Relaxed surfaces of Zr2AlFeMn2 (Cmcm)

Miller indices refer to the conventional cell with roughly a = 5.2 Å, b = 9.0 Å, c = 8.4 Å. A slab's termination, or an adsorbate's site, needn't be the most stable one. Unless it was free, the lattice is the bulk crystal's, which may come from another functional.

A (110) slab (8 Al, 8 Fe, 16 Mn and 16 Zr atoms, net moment 7.4 μB), relaxed in r2SCAN:
48
Lattice="5.2129 0 0 0 8.3342 0 0 0 31.697" pbc="T T F"
Mn 5.043 6.251 7.41
Zr 2.452 4.663 7.66
Zr 2.452 7.839 7.66
Mn 1.169 2.084 8.356
Fe 3.587 2.084 8.439
Al 5.039 4.191 9.047
Al 5.039 8.31 9.047
Fe 1.238 6.251 9.756
Mn 3.707 6.251 9.772
Zr 2.444 0.456 10.567
Mn 5.067 2.084 10.605
Zr 2.444 3.711 10.567
Mn 2.42 6.251 12.031
Zr 5.031 4.636 12.057
Zr 5.031 7.865 12.057
Fe 1.02 2.084 12.832
Mn 3.743 2.084 12.814
Al 2.401 4.174 13.577
Al 2.401 8.328 13.577
Fe 3.782 6.251 14.35
Mn 1.056 6.251 14.36
Zr 4.98 0.457 15.105
Mn 2.374 2.084 15.111
Zr 4.98 3.71 15.105
Zr 2.363 4.624 16.592
Mn 4.969 6.251 16.586
Zr 2.363 7.877 16.592
Mn 1.073 2.084 17.336
Fe 3.56 2.084 17.347
Al 4.941 0.006 18.12
Al 4.941 4.161 18.12
Fe 1.109 6.251 18.865
Mn 3.6 6.251 18.883
Zr 2.311 0.469 19.64
Zr 2.311 3.698 19.64
Mn 4.923 2.084 19.666
Zr 4.898 4.623 21.13
Mn 2.275 6.251 21.092
Zr 4.898 7.878 21.13
Fe 0.891 2.084 21.941
Mn 3.636 2.084 21.925
Al 2.303 0.024 22.65
Al 2.303 4.143 22.65
Mn 0.96 6.251 23.341
Fe 3.755 6.251 23.258
Zr 4.89 0.496 24.037
Zr 4.89 3.671 24.037
Mn 2.3 2.084 24.287

A (001) slab (8 Al, 8 Fe, 16 Mn and 16 Zr atoms), relaxed in r2SCAN with the first 16 atoms held:
48
Lattice="5.2129 0 0 0.1363 9.0921 0 0 0 30.0461" pbc="T T F"
Al 0 0 12.128
Al 2.675 4.546 12.128
Zr 5.253 3.019 12.59
Zr 2.715 7.565 12.59
Mn 1.34 0.79 14.212
Fe 3.835 0.788 14.212
Mn 2.642 3.017 14.212
Fe 1.297 5.334 14.212
Mn 4.015 5.336 14.212
Mn 5.317 7.563 14.212
Zr 5.253 3.019 15.834
Zr 2.715 7.565 15.834
Al 0 0 16.296
Al 2.675 4.546 16.296
Zr 2.634 1.527 16.757
Zr 0.096 6.073 16.757
Zr 5.206 3.039 7.696
Zr 2.667 7.585 7.696
Al 5.187 0.006 7.831
Al 2.649 4.552 7.831
Zr 2.603 1.562 8.615
Zr 5.277 6.108 8.615
Mn 5.222 1.542 10.016
Mn 1.324 3.792 10.022
Fe 4.039 3.79 10.001
Mn 2.683 6.088 10.016
Fe 1.501 8.337 10.001
Mn 3.998 8.338 10.022
Zr 2.623 1.537 11.675
Zr 5.298 6.083 11.675
Mn 5.224 1.547 18.377
Mn 1.319 3.77 18.366
Fe 4.058 3.779 18.389
Mn 2.686 6.093 18.377
Fe 1.52 8.325 18.389
Mn 3.993 8.317 18.366
Zr 2.63 1.521 19.932
Zr 0.092 6.067 19.932
Al 2.694 4.524 20.407
Al 0.156 9.07 20.407
Zr 5.245 3.031 20.968
Zr 2.707 7.577 20.968
Fe 3.837 0.861 22.278
Fe 1.298 5.407 22.278
Mn 1.309 0.84 22.538
Mn 3.983 5.386 22.538
Mn 2.632 3.087 22.59
Mn 5.306 7.633 22.59

A (010) slab (12 Al, 12 Fe, 24 Mn and 24 Zr atoms), relaxed in r2SCAN:
72
Lattice="8.3342 0 0 0 10.5489 0 0 0 27.1603" pbc="T T F"
Fe 2.084 5.169 7.541
Fe 2.084 10.443 7.541
Zr 0.611 2.649 7.702
Zr 3.556 2.649 7.702
Zr 0.611 7.923 7.702
Zr 3.556 7.923 7.702
Mn 6.251 1.361 8.425
Mn 6.251 3.931 8.39
Mn 6.251 6.636 8.425
Mn 6.251 9.206 8.39
Al 0.031 5.257 9.1
Al 4.136 5.257 9.1
Al 0.031 10.531 9.1
Al 4.136 10.531 9.1
Mn 2.084 1.337 9.866
Mn 2.084 3.908 9.87
Mn 2.084 6.611 9.866
Mn 2.084 9.182 9.87
Zr 4.619 2.621 10.562
Zr 7.883 2.621 10.562
Zr 4.619 7.895 10.562
Zr 7.883 7.895 10.562
Fe 6.251 5.241 10.68
Fe 6.251 10.515 10.68
Fe 2.084 2.674 12.01
Fe 2.084 7.948 12.01
Zr 0.465 0.015 12.087
Zr 3.702 0.015 12.087
Zr 0.465 5.289 12.087
Zr 3.702 5.289 12.087
Mn 6.251 1.294 12.833
Mn 6.251 3.991 12.823
Mn 6.251 6.569 12.833
Mn 6.251 9.265 12.823
Al 0 2.631 13.58
Al 4.167 2.631 13.58
Al 0 7.906 13.58
Al 4.167 7.906 13.58
Mn 2.084 1.272 14.338
Mn 2.084 3.968 14.327
Mn 2.084 6.546 14.338
Mn 2.084 9.242 14.327
Fe 6.251 2.589 15.15
Zr 4.632 5.247 15.073
Zr 7.87 5.247 15.073
Fe 6.251 7.863 15.15
Zr 4.632 10.522 15.073
Zr 7.87 10.522 15.073
Fe 2.084 0.022 16.481
Fe 2.084 5.296 16.481
Zr 0.452 2.642 16.598
Zr 3.716 2.642 16.598
Zr 0.452 7.916 16.598
Zr 3.716 7.916 16.598
Mn 6.251 1.354 17.29
Mn 6.251 3.925 17.294
Mn 6.251 6.629 17.29
Mn 6.251 9.2 17.294
Al 4.198 0.005 18.06
Al 8.303 0.005 18.06
Al 4.198 5.28 18.06
Al 8.303 5.28 18.06
Mn 2.084 3.901 18.736
Mn 2.084 9.175 18.736
Mn 2.084 1.331 18.77
Mn 2.084 6.605 18.77
Zr 4.778 2.614 19.459
Zr 7.723 2.614 19.459
Zr 4.778 7.888 19.459
Zr 7.723 7.888 19.459
Fe 6.251 0.093 19.619
Fe 6.251 5.368 19.619

A (112) slab (8 Al, 8 Fe, 16 Mn and 16 Zr atoms, net moment 3.4 μB), relaxed in r2SCAN:
48
Lattice="5.2129 0 0 0.1363 12.3339 0 0 0 26.9596" pbc="T T F"
Zr 2.602 0.887 7.79
Mn 3.989 10.344 7.915
Fe 1.371 10.294 8.196
Zr 0.153 7.732 8.338
Mn 2.671 3.647 8.39
Al 5.18 0.053 8.828
Al 2.738 6.187 8.763
Mn 2.72 8.653 9.413
Zr 5.256 4.718 9.563
Fe 3.798 1.94 9.898
Mn 1.317 1.967 9.916
Zr 2.679 11.528 10.296
Zr 5.292 9.761 10.619
Mn 1.352 6.976 10.888
Fe 4.081 6.992 10.89
Zr 2.616 4.258 11.225
Mn 5.17 0.263 11.454
Al 5.194 2.822 11.933
Al 2.668 8.96 11.965
Mn 5.237 5.353 12.414
Zr 2.577 1.395 12.643
Fe 1.298 10.954 12.966
Mn 4.007 10.956 12.968
Zr 5.259 8.172 13.352
Zr 2.629 6.442 13.608
Fe 1.377 3.661 13.994
Mn 3.88 3.658 13.992
Zr 5.174 0.886 14.317
Mn 2.651 9.261 14.545
Al 5.22 5.654 14.994
Al 2.693 11.792 15.027
Mn 2.581 2.017 15.506
Zr 5.271 10.357 15.735
Mn 1.323 7.638 16.072
Fe 3.807 7.622 16.069
Zr 2.596 4.853 16.341
Zr 5.208 3.086 16.664
Mn 1.221 0.314 17.043
Fe 3.953 0.341 17.061
Zr 2.631 9.896 17.396
Mn 5.167 5.962 17.546
Al 2.571 2.227 18.132
Al 5.15 8.428 18.197
Zr 2.522 6.883 18.621
Mn 5.216 10.967 18.569
Fe 1.304 4.32 18.763
Mn 3.898 4.27 19.045
Zr 5.149 1.393 19.17

A (111) slab (12 Al, 12 Fe, 24 Mn and 24 Zr atoms, net moment 1 μB), relaxed in r2SCAN with the first 26 atoms held:
72
Lattice="9.8302 0 0 -2.6921 10.0593 0 0 0 26.9837" pbc="T T F"
Zr 4.539 1.266 11.495
Zr 3.193 6.295 11.495
Fe 7.333 0.739 12.111
Mn 6.7 3.186 12.071
Fe 5.987 5.769 12.111
Mn 5.354 8.216 12.071
Al 0 0 12.391
Al -1.346 5.03 12.391
Mn 1.784 1.843 12.71
Fe 1.151 4.29 12.67
Mn 0.438 6.873 12.71
Fe -0.195 9.32 12.67
Zr 3.945 3.764 13.287
Zr 2.599 8.794 13.287
Zr 8.854 2.42 13.934
Zr 7.508 7.45 13.934
Mn 6.01 1.646 14.021
Mn 4.664 6.676 14.021
Al 3.533 0.945 14.388
Al 2.187 5.975 14.388
Mn 1.056 0.245 14.754
Zr 6.696 4.5 14.842
Mn -0.29 5.274 14.754
Zr 5.35 9.53 14.842
Zr 1.774 3.157 15.489
Zr 0.428 8.186 15.489
Zr 6.026 4.21 7.731
Mn 9.353 1.188 8.007
Mn 7.999 6.214 8.045
Fe 8.638 3.654 8.305
Al 1.354 3.07 8.364
Al 0.062 8.029 8.395
Fe -2.325 8.745 8.391
Mn 3.229 4.925 8.642
Mn 1.837 9.954 8.692
Fe 3.902 2.35 8.867
Fe 2.453 7.299 9.057
Zr 5.406 6.858 9.346
Zr 6.73 1.826 9.428
Zr 1.811 0.485 9.784
Zr 0.447 5.488 9.82
Mn 7.376 4.747 10.084
Mn 6.072 9.799 10.069
Al 4.944 4.091 10.432
Al 3.592 9.11 10.445
Mn 2.452 3.393 10.738
Zr -0.389 2.596 10.832
Zr -1.726 7.626 10.817
Mn 1.097 8.469 10.771
Mn 5.303 0.038 16.041
Fe 4.57 2.613 16.11
Mn 3.956 5.083 16.053
Fe 3.243 7.653 16.133
Al 7.053 1.895 16.35
Al 5.73 6.93 16.386
Fe -0.268 1.197 16.637
Mn -0.978 3.728 16.71
Fe -1.583 6.158 16.78
Mn -2.288 8.757 16.755
Zr 1.222 5.679 17.211
Zr 2.477 0.646 17.288
Zr 6.052 4.325 17.871
Zr 4.765 9.409 17.869
Mn 3.256 3.549 18.008
Mn 1.949 8.609 18.011
Al 0.803 2.825 18.425
Al -0.462 7.831 18.458
Zr 5.221 1.405 18.596
Zr 3.867 6.446 18.611
Mn 8.065 2.167 18.725
Mn 6.773 7.126 18.793
Zr -1.045 5.111 19.135

A (011) slab (16 Al, 16 Fe, 32 Mn and 32 Zr atoms), relaxed in r2SCAN:
96
Lattice="10.5489 0 0 -5.2867 12.2558 0 0 0 26.8772" pbc="T T F"
Zr 2.674 1.805 7.758
Zr 7.948 1.805 7.758
Mn -1.328 4.817 7.93
Mn 1.295 4.805 7.885
Mn 3.947 4.817 7.93
Mn 6.569 4.805 7.885
Zr 0.081 7.455 8.367
Zr 5.356 7.455 8.367
Al -2.644 8.94 8.68
Al 2.63 8.94 8.68
Fe -2.612 11.45 8.699
Fe 2.663 11.45 8.699
Al 0.001 2.769 8.85
Al 5.276 2.769 8.85
Fe -2.665 6.453 9.255
Fe 2.609 6.453 9.255
Zr -0.006 10.432 9.54
Zr 5.268 10.432 9.54
Mn 1.342 0.884 9.953
Mn 3.936 0.884 9.967
Mn 6.616 0.884 9.953
Mn 9.21 0.884 9.967
Zr 2.626 3.568 10.217
Zr 7.9 3.568 10.217
Zr 0.007 5.354 10.556
Zr 5.282 5.354 10.556
Mn -1.327 8.139 10.827
Mn 1.257 8.123 10.833
Mn 3.947 8.139 10.827
Mn 6.532 8.123 10.833
Zr -2.628 10.805 11.268
Zr 2.647 10.805 11.268
Fe -0.04 2.574 11.495
Fe 5.235 2.574 11.495
Al -2.646 6.156 11.888
Al 2.628 6.156 11.888
Al -0.012 12.226 11.945
Al 5.262 12.226 11.945
Fe 0.022 9.662 12.345
Fe 5.297 9.662 12.345
Zr 2.622 1.408 12.601
Zr 7.896 1.408 12.601
Mn -1.295 4.179 12.896
Mn 1.295 4.197 12.913
Mn 3.979 4.179 12.896
Mn 6.57 4.197 12.913
Zr -0.028 6.927 13.253
Zr 5.247 6.927 13.253
Zr -2.628 8.623 13.624
Zr 2.647 8.623 13.624
Mn -3.951 11.353 13.964
Mn -1.361 11.371 13.981
Mn 1.323 11.353 13.964
Mn 3.914 11.371 13.981
Zr 0.009 1.886 14.276
Zr 5.284 1.886 14.276
Fe 2.597 5.888 14.533
Fe 7.871 5.888 14.533
Al 2.631 3.324 14.933
Al 7.906 3.324 14.933
Al -0.009 9.394 14.99
Al 5.265 9.394 14.99
Fe 2.671 0.72 15.382
Fe 7.945 0.72 15.382
Zr -0.028 4.746 15.609
Zr 5.246 4.746 15.609
Mn -1.328 7.411 16.05
Mn 1.361 7.427 16.044
Mn 3.946 7.411 16.05
Mn 6.636 7.427 16.044
Zr -2.663 10.196 16.321
Zr 2.612 10.196 16.321
Zr -0.007 11.982 16.66
Zr 5.267 11.982 16.66
Mn 1.289 2.41 16.924
Mn 3.97 2.41 16.91
Mn 6.564 2.41 16.924
Mn 9.244 2.41 16.91
Zr 2.625 5.118 17.337
Zr 7.899 5.118 17.337
Fe 0.01 9.097 17.622
Fe 5.284 9.097 17.622
Al 2.63 0.525 18.027
Al 7.904 0.525 18.027
Fe -0.044 4.1 18.178
Fe 5.231 4.1 18.178
Al -0.011 6.61 18.197
Al 5.263 6.61 18.197
Zr -2.737 8.095 18.511
Zr 2.537 8.095 18.511
Mn -1.328 10.733 18.947
Mn 3.947 10.733 18.947
Mn -3.951 10.745 18.993
Mn 1.324 10.745 18.993
Zr -0.043 1.49 19.119
Zr 5.232 1.49 19.119

A (130) slab (12 Al, 12 Fe, 24 Mn and 24 Zr atoms, net moment 0.2 μB), relaxed in r2SCAN:
72
Lattice="8.3342 0 0 0 9.0931 0 0 0 30.5865" pbc="T T F"
Mn 2.084 8.491 7.508
Fe 6.251 0.611 7.75
Zr 0.392 1.541 8.817
Zr 3.775 1.541 8.817
Al 4.212 4.611 8.793
Al 8.289 4.611 8.793
Mn 6.251 3.027 8.887
Mn 2.084 6.098 8.873
Zr 4.631 7.594 8.865
Zr 7.87 7.594 8.865
Fe 2.084 8.356 9.983
Mn 6.251 0.8 10.15
Mn 2.084 3.771 10.053
Fe 6.251 5.364 10.106
Mn 2.084 1.532 11.375
Zr 4.602 3.004 11.389
Zr 7.899 3.004 11.389
Zr 0.442 6.091 11.389
Zr 3.725 6.091 11.389
Mn 6.251 7.562 11.396
Al 0.005 9.088 11.397
Al 4.162 9.088 11.397
Fe 2.084 3.76 12.563
Mn 6.251 5.303 12.648
Mn 2.084 8.286 12.723
Fe 6.251 0.735 12.818
Zr 0.463 1.482 13.989
Zr 3.704 1.482 13.989
Mn 6.251 2.969 13.983
Al 4.169 4.504 13.983
Al 8.332 4.504 13.983
Mn 2.084 6.031 13.959
Zr 4.637 7.526 13.999
Zr 7.864 7.526 13.999
Fe 2.084 8.243 15.213
Mn 6.251 0.733 15.291
Mn 2.084 3.696 15.295
Fe 6.251 5.28 15.373
Mn 2.084 1.46 16.604
Zr 4.63 2.947 16.598
Zr 7.871 2.947 16.598
Zr 0.47 5.997 16.587
Zr 3.697 5.997 16.587
Mn 6.251 7.491 16.628
Al 0.002 9.018 16.603
Al 4.165 9.018 16.603
Fe 2.084 3.695 17.769
Mn 6.251 5.237 17.864
Mn 2.084 8.22 17.938
Fe 6.251 0.669 18.023
Zr 0.435 1.425 19.198
Zr 3.732 1.425 19.198
Mn 6.251 2.898 19.211
Al 4.172 4.434 19.19
Al 8.329 4.434 19.19
Mn 2.084 5.961 19.191
Zr 4.609 7.432 19.197
Zr 7.892 7.432 19.197
Mn 2.084 3.63 20.437
Mn 6.251 0.658 20.533
Fe 2.084 8.158 20.48
Fe 6.251 5.166 20.604
Mn 2.084 1.402 21.7
Zr 0.464 5.929 21.722
Zr 3.703 5.929 21.722
Mn 6.251 7.424 21.714
Zr 4.559 2.888 21.769
Zr 7.942 2.888 21.769
Al 0.045 8.912 21.794
Al 4.122 8.912 21.794
Fe 2.084 3.819 22.837
Mn 6.251 5.032 23.079

A (021) slab (12 Al, 12 Fe, 24 Mn and 24 Zr atoms), relaxed in r2SCAN with the first 24 atoms held:
72
Lattice="9.8302 0 0 2.8366 10.1603 0 0 0 26.316" pbc="T T F"
Mn 6.584 2.238 11.461
Mn 7.312 4.833 11.455
Mn 8.003 7.318 11.461
Mn 8.731 9.913 11.455
Al 9.062 2.959 11.786
Al 10.48 8.039 11.786
Mn 0.981 1.085 12.116
Mn 1.709 3.68 12.11
Mn 2.399 6.165 12.116
Mn 3.127 8.76 12.11
Zr 4.552 4.227 12.665
Zr 5.971 9.307 12.665
Zr 8.056 0.486 13.322
Zr 9.474 5.566 13.322
Fe 5.262 1.296 13.355
Fe 6.68 6.376 13.355
Al 2.764 1.973 13.763
Al 4.183 7.053 13.763
Fe 10.097 2.649 14.171
Zr 7.303 3.459 14.205
Fe 11.516 7.73 14.171
Zr 8.721 8.539 14.205
Zr 2.394 4.798 14.861
Zr 3.813 9.879 14.861
Mn 8.539 1.727 7.522
Mn 9.958 6.807 7.522
Mn 9.266 4.308 7.591
Mn 10.684 9.388 7.591
Al 1.925 4.965 7.883
Al 3.343 10.045 7.883
Mn 3.715 3.1 8.19
Mn 5.133 8.18 8.19
Mn 2.99 0.58 8.258
Mn 4.408 5.661 8.258
Zr 5.965 1.169 8.877
Zr 7.383 6.249 8.877
Zr 0.989 2.492 9.27
Zr 2.408 7.572 9.27
Fe 7.997 3.226 9.422
Fe 9.416 8.306 9.422
Al 5.544 3.953 9.836
Al 6.963 9.034 9.836
Fe 3.011 4.605 10.209
Fe 4.429 9.685 10.209
Zr 8.613 0.354 10.274
Zr 10.032 5.435 10.274
Zr 3.729 1.7 10.883
Zr 5.147 6.78 10.883
Mn 3.835 0.292 15.429
Mn 4.553 2.855 15.414
Mn 5.254 5.372 15.429
Mn 5.971 7.935 15.414
Al 6.312 0.997 15.715
Al 7.73 6.077 15.715
Mn 8.799 1.701 16.079
Mn 9.496 4.193 16.12
Mn 10.218 6.781 16.079
Mn 10.914 9.273 16.12
Zr 1.779 2.242 16.632
Zr 3.198 7.322 16.632
Zr 6.701 3.613 17.198
Zr 8.119 8.694 17.198
Fe 3.873 4.378 17.265
Fe 5.291 9.458 17.265
Al 0.043 0.001 17.862
Al 1.461 5.081 17.862
Zr 4.548 1.499 17.975
Zr 5.966 6.579 17.975
Fe 7.323 0.783 18.067
Fe 8.741 5.864 18.067
Zr 9.231 2.788 18.587
Zr 10.649 7.868 18.587
